Relaxed surfaces of GeCu11S15Zn3 (Cm)

Miller indices refer to the conventional cell with roughly a = 6.4 Å, b = 11.1 Å, c = 15.2 Å, beta = 98.1°. A slab's termination, or an adsorbate's site, needn't be the most stable one. Unless it was free, the lattice is the bulk crystal's, which may come from another functional.

A (001) slab (11 Cu, 1 Ge, 15 S and 3 Zn atoms), relaxed in r2SCAN with the first 8 atoms held:
30
Lattice="6.4113 0 0 -3.2057 5.556 0 0 0 26.9308" pbc="T T F"
Cu 4.223 0 12.981
Cu 1.091 1.892 12.977
Cu 4.296 3.664 12.977
S 3.204 1.854 13.644
S -0.001 3.702 13.644
S 6.41 0 13.714
Cu 3.207 1.852 15.866
Cu 0.002 3.704 15.866
S 2.149 0 7.616
S 5.331 1.865 7.617
S 2.125 3.691 7.617
Cu 6.407 0 7.748
Cu 3.201 1.852 8.08
Cu -0.005 3.704 8.08
Cu 2.159 0 9.934
Cu 5.327 1.872 9.934
Cu 2.122 3.684 9.934
S 4.291 0 10.756
S 1.056 1.835 10.754
S 4.262 3.721 10.754
Ge 0.001 0 15.969
S 2.136 0 16.662
S -1.065 1.849 16.663
S 2.141 3.707 16.663
Zn 2.134 0 19.171
Zn -1.064 1.847 19.172
Zn 2.142 3.709 19.172
S 4.269 0 19.864
S 1.075 1.858 19.864
S -2.13 3.698 19.864

A (001) slab (11 Cu, 1 Ge, 15 S and 3 Zn atoms), relaxed in r2SCAN with the first 6 atoms held:
30
Lattice="6.4113 0 0 -3.2057 5.556 0 0 0 26.9799" pbc="T T F"
Zn 2.123 0 13.154
Zn -1.055 1.835 13.157
Zn 2.151 3.721 13.157
S 1.082 1.864 13.945
S -2.124 3.692 13.945
S 4.264 0 13.953
S 3.201 1.852 7.512
S -0.005 3.704 7.512
Cu 4.247 0 7.692
Cu 1.074 1.87 7.691
Cu 4.28 3.686 7.691
S 6.407 0 7.913
Cu 3.204 1.853 9.809
Cu -0.002 3.703 9.809
Ge 6.409 0 10.187
S 2.16 0 10.788
S 5.329 1.872 10.79
S 2.124 3.684 10.79
Cu 4.279 0 16.23
Cu 1.078 1.854 16.224
Cu -2.127 3.702 16.224
S 0.009 0 16.945
S 3.214 1.853 16.951
S 0.008 3.703 16.951
Cu 0.012 0 19.199
Cu 3.217 1.853 19.205
Cu 0.012 3.703 19.205
S 2.149 0 19.776
S -1.056 1.851 19.777
S 2.15 3.705 19.777

A (010) slab (22 Cu, 2 Ge, 30 S and 6 Zn atoms), relaxed in r2SCAN:
60
Lattice="6.4113 0 0 -2.1063 15.0861 0 0 0 23.4792" pbc="T T F"
S 4.568 12.589 6.708
S 4.22 3.885 6.809
S 1.98 0.637 7.151
S -0.139 7.101 7.205
S 2.171 10.175 7.173
Zn 2.334 2.914 7.461
Cu 4.459 5.963 7.573
Cu 2.651 12.324 7.613
Cu 4.312 14.522 7.612
Cu 0.321 9.156 7.655
Zn 5.209 3.186 8.748
Cu -1.176 12.172 8.807
S 5.219 0.772 8.925
S 0.974 3.932 8.929
Cu 1.02 6.257 8.899
Cu 3.167 9.185 8.869
Ge 3.093 0.024 8.973
S 3.163 6.957 9.042
S 1.046 12.874 9.036
S -1.127 9.931 9.087
S 2.066 0.739 10.846
Zn 2.049 3.135 10.824
S 4.225 3.872 10.751
Cu 4.284 6.184 10.842
S 0.005 6.918 10.825
S 2.122 9.875 10.8
S 4.309 12.772 10.768
Cu 4.233 15.011 10.757
Cu -0.009 9.159 10.884
Cu 2.194 12.106 10.91
S 5.272 0.739 12.633
Cu 1.079 6.184 12.637
Cu 3.197 9.159 12.595
Cu -1.012 12.106 12.569
Zn 5.255 3.135 12.655
S 1.019 3.872 12.728
S 3.211 6.918 12.654
S -1.084 9.875 12.679
S 1.103 12.772 12.711
Cu 1.027 15.011 12.722
S -0.042 6.957 14.437
S 2.078 9.931 14.393
S 4.252 12.874 14.443
Ge 6.298 0.024 14.506
S 4.18 3.932 14.55
S 2.014 0.772 14.554
Cu 4.226 6.257 14.58
Cu -0.038 9.185 14.61
Zn 2.003 3.186 14.731
Cu 2.03 12.172 14.672
Cu 3.526 9.156 15.824
Cu 1.254 5.963 15.906
Cu -0.555 12.324 15.866
Cu 1.106 14.522 15.867
Zn 5.54 2.914 16.018
S 5.186 0.637 16.328
S 3.067 7.101 16.274
S -1.035 10.175 16.306
S 1.014 3.885 16.67
S 1.362 12.589 16.771

A (110) slab (22 Cu, 2 Ge, 30 S and 6 Zn atoms), relaxed in r2SCAN with the first 22 atoms held:
60
Lattice="6.4145 0 0 -1.0526 15.196 0 0 0 25.063" pbc="T T F"
Cu 0.003 0.354 10.642
S 4.277 1.166 10.736
Zn 4.271 3.528 11.012
S 2.136 4.31 11.136
Cu 2.146 6.598 11.408
S 0.01 7.315 11.491
Cu 0.013 9.538 11.766
S 4.29 10.231 11.855
Cu 4.268 12.469 12.088
S 2.154 13.122 12.211
Cu 3.209 0.132 12.48
S 1.068 0.944 12.583
Zn 1.063 3.305 12.883
S 5.342 4.099 12.949
Cu 5.348 6.382 13.236
S 3.212 7.092 13.331
Cu 3.215 9.316 13.606
S 1.076 10.007 13.691
Cu 1.131 12.238 13.969
S 5.361 12.97 14.056
Ge 0.001 0.004 14.328
S 4.283 0.722 14.416
S 4.284 1.545 7.078
S 2.06 4.73 7.219
Zn 3.968 3.677 7.678
S 0.181 7.703 7.866
Cu 2.061 6.659 8.244
S 4.44 10.751 8.162
S 2.065 13.683 8.446
Cu -0.147 9.701 8.547
Ge 3.194 0.698 8.752
S 1.072 1.361 8.893
Cu 4.004 12.743 8.857
Zn 1.122 3.691 9.06
S 5.37 4.527 9.251
Cu 5.4 6.808 9.509
S 3.299 7.576 9.755
Cu 3.306 9.825 9.828
S 1.162 10.496 10.067
Cu 1.107 12.739 10.275
S 5.4 13.356 10.402
Zn 4.368 3.11 14.83
S 2.184 3.867 14.831
S 0.075 6.855 15.084
Cu 2.233 6.189 15.17
S 4.415 9.823 15.434
Cu 0.109 9.048 15.523
Cu 1.914 14.704 15.695
Cu 4.43 12.005 16.042
S 2.228 12.565 15.977
Zn 0.745 2.967 16.235
S 1.059 0.561 16.264
Cu 5.151 5.733 16.388
Cu 2.969 8.809 16.676
S 5.19 3.573 16.942
S 3.304 6.685 17.034
Cu 0.124 13.704 17.05
Cu 0.829 11.393 17.265
S 1.04 9.27 17.543
S 5.385 12.211 18.053

A (11-1) slab (22 Cu, 2 Ge, 30 S and 6 Zn atoms), relaxed in r2SCAN with the first 23 atoms held:
60
Lattice="6.4145 0 0 2.1515 15.5401 0 0 0 24.7588" pbc="T T F"
Ge 3.205 1.336 10.354
S 6.418 8.498 10.498
Cu 2.14 7.798 10.675
S 5.355 14.695 10.891
Cu 7.539 13.98 11.068
S 2.13 5.563 11.233
Zn 4.265 4.788 11.394
S 7.484 11.796 11.6
Cu 3.209 11.119 11.765
S 4.271 2.481 11.974
Cu 6.411 1.689 12.174
S 3.205 8.943 12.298
Cu 5.341 8.245 12.461
S 2.148 15.071 12.704
Cu 4.262 14.434 12.903
S 5.335 6.009 13.002
Zn 1.056 5.242 13.222
S 4.283 12.239 13.393
Cu 6.42 11.557 13.567
S 1.062 2.929 13.779
Cu 3.203 2.133 13.971
S 6.413 9.378 14.093
Cu 2.14 8.686 14.268
S 2.017 4.619 7.311
S 5.773 13.631 7.383
S 7.158 10.627 7.77
Cu 2.519 6.622 7.887
Zn 3.907 3.817 8.153
Cu 7.537 12.67 8.196
S 4.172 1.544 8.351
S 3.208 8.415 8.744
Cu 2.678 10.606 8.707
Cu 4.426 13.596 9.041
Cu 6.136 0.849 9.091
S 2.295 14.258 9.127
Cu 4.99 7.291 9.331
Zn 1.154 4.435 9.439
S 5.348 5.094 9.351
Cu 6.41 10.632 9.908
S 4.324 11.495 9.868
S 1.108 2.148 10.211
S 5.35 15.514 14.504
Cu 7.472 14.918 14.638
S 2.141 6.44 14.907
Zn 4.363 5.832 15.09
S 7.572 12.737 15.06
S 4.431 3.424 15.423
Cu 3.297 12.003 15.401
Ge 6.491 2.572 15.796
S 2.754 9.929 16.097
Cu 3.955 14.886 16.088
Cu 6.079 8.758 16.217
S 6.332 0.469 16.397
Zn 7.147 5.821 16.571
Cu 6.308 11.914 16.657
Cu 2.879 3.362 16.839
S 5.229 6.877 16.934
S 4.517 12.999 16.972
S 7.474 10.143 17.264
S 0.919 3.723 17.554
